Relaxed crystal structures

Ta3SnC (Cmcm), relaxed in r2SCAN:
{"group": "Cmcm", "cell": {"a": 3.235, "b": 11.587, "c": 8.57}, "sites": [["Ta", "4c", 0, 0.0312, 0.25], ["Ta", "8f", 0, 0.3782, 0.0457], ["Sn", "4c", 0, 0.7384, 0.25], ["C", "4a", 0, 0, 0]]}

Nb3GeC (Cmcm), relaxed in r2SCAN:
{"group": "Cmcm", "cell": {"a": 3.343, "b": 10.566, "c": 8.358}, "sites": [["Nb", "4c", 0, 0.052, 0.25], ["Nb", "8f", 0, 0.3663, 0.0529], ["Ge", "4c", 0, 0.7445, 0.25], ["C", "4a", 0, 0, 0]]}
